Relaxed structures: R3c BiAlO3(11-20) on Fm-3m PbSe(110)

2 cells of BiAlO3(11-20) on 3 of PbSe(110), with [2-201] along [1-1-2]; the film is strained by −0.5% and −1.6% in the plane and +0.6% along its normal. The learned potential PET-MAD placed the film on the substrate, for up to three pairs of terminations. DFT then relaxed up to 6 Å on each side of the interface, with the rest of the substrate held and the rest of the film rigid, and the same atoms of each slab alone.

The strained slab of R3c BiAlO3(11-20) alone (28 Al, 28 Bi and 84 O atoms), relaxed in r2SCAN+rVV10:
140
Lattice="4.3452 6.145 0 -8.6904 6.145 0 0 0 33.6" pbc="T T F"
Bi 2.107 6.709 7.311
O -2.811 3.623 7.449
O -1.091 6.402 7.362
Bi -3.01 5.679 7.451
O 2.038 4.686 7.857
O -0.354 1.351 8.027
O -4.046 11.097 8.468
O 0.749 7.587 8.758
Bi 0.122 3.402 8.966
O -6.698 8.34 9.004
Bi -2.248 9.807 9.024
Al -5.47 9.993 8.998
Al -3.108 3.145 9.135
Al -7.77 6.601 9.059
Al -0.783 6.609 9.149
O -2.24 5.347 9.342
O -6.416 5.575 10.006
O -4.373 3.905 10.144
O -1.767 7.798 10.118
O -4.042 9.097 10.072
O -1.81 2.786 10.247
O 2.514 4.529 10.441
O -0.013 5.801 10.532
O 0.203 0.928 10.604
O 0.383 3.371 11.316
O -4.012 6.47 11.383
Al -5.28 5.106 11.514
Al -3.168 8.103 11.501
Bi -2.184 5.128 11.601
Al 1.216 5.083 11.644
Al -0.968 1.959 11.651
Bi -6.6 8.171 11.694
Bi -4.487 11.246 11.731
Bi -0.136 8.265 11.773
O -1.968 9.636 11.847
O 2.418 6.536 12.002
O -1.865 7.168 12.778
O 2.389 4.032 12.913
O -4.09 4.315 12.941
O -6.195 6.009 12.903
O -1.825 2.917 12.974
O 0.345 1.418 13.069
O -4.094 8.661 13.082
O 0.257 5.573 13.18
O 0.286 8.035 14.109
O -4.059 11.108 14.109
Al -3.109 3.48 14.34
Bi -0.121 3.494 14.338
Al -7.454 6.552 14.34
Bi -4.467 6.567 14.338
Al -0.936 6.552 14.338
Bi 2.051 6.567 14.343
Al -5.282 9.624 14.338
Bi -2.294 9.639 14.343
O -1.884 4.961 14.567
O -6.23 8.033 14.567
O -1.894 2.53 15.533
O -6.239 5.602 15.533
O 2.471 4.452 15.626
O -1.874 7.525 15.626
O 0.298 5.989 15.743
O -4.047 9.062 15.743
O 0.279 0.994 15.835
O -4.066 4.067 15.835
O 0.286 3.426 16.801
O -4.059 6.499 16.801
Al -0.936 1.943 17.03
Al -5.282 5.016 17.03
Bi -2.294 5.031 17.035
Al 1.236 5.016 17.032
Bi -6.639 8.103 17.035
Al -3.109 8.088 17.032
Bi -0.121 8.103 17.03
Bi -4.467 11.176 17.03
O 2.461 6.497 17.259
O -1.884 9.569 17.259
O 2.452 4.066 18.225
O -1.893 7.139 18.225
O -1.874 2.916 18.318
O -6.22 5.988 18.318
O 0.298 1.38 18.435
O -4.047 4.453 18.435
O 0.279 5.603 18.528
O -4.066 8.676 18.528
O 0.286 8.035 19.493
O -4.059 11.108 19.493
Al -3.109 3.48 19.724
Bi -0.121 3.494 19.722
Al -7.454 6.552 19.724
Bi -4.467 6.567 19.722
Al -0.936 6.552 19.723
Bi 2.051 6.567 19.727
Al -5.282 9.624 19.723
Bi -2.294 9.639 19.727
O -1.884 4.961 19.951
O -6.23 8.033 19.951
O -1.894 2.53 20.917
O -6.239 5.602 20.917
O 2.478 4.432 21.024
O -1.867 7.504 21.024
O 0.324 6.007 21.145
O -4.021 9.079 21.145
O 0.256 0.99 21.193
O -4.089 4.062 21.193
O 0.26 3.475 22.091
O -4.085 6.548 22.091
Bi -2.252 5.144 22.285
Bi -6.597 8.216 22.285
Bi -0.102 8.162 22.396
Bi -4.447 11.235 22.396
Al -0.944 1.97 22.451
Al -5.29 5.042 22.451
Al 1.209 5.07 22.502
Al -3.136 8.142 22.502
O 2.513 6.472 22.74
O -1.833 9.544 22.74
O 2.348 3.964 23.584
O -1.997 7.037 23.584
O 0.444 1.564 23.689
O -3.902 4.636 23.689
O -1.806 2.859 23.893
O -6.151 5.931 23.893
O 0.2 5.539 24.023
O -4.145 8.612 24.023
O 0.064 8.31 24.776
O -4.281 11.383 24.776
Al -3.161 3.655 24.993
Al -1.074 6.405 25.011
Al -7.506 6.728 24.993
Al -5.419 9.477 25.011
Bi -0.029 3.421 25.18
Bi -4.375 6.493 25.18
O -1.789 4.766 25.558
Bi 2.613 6.232 25.565
O -6.134 7.839 25.558
Bi -1.732 9.304 25.565
O -0.043 1.23 26.23
O -4.388 4.303 26.23
O 2.56 4.286 26.328
O -1.786 7.359 26.328
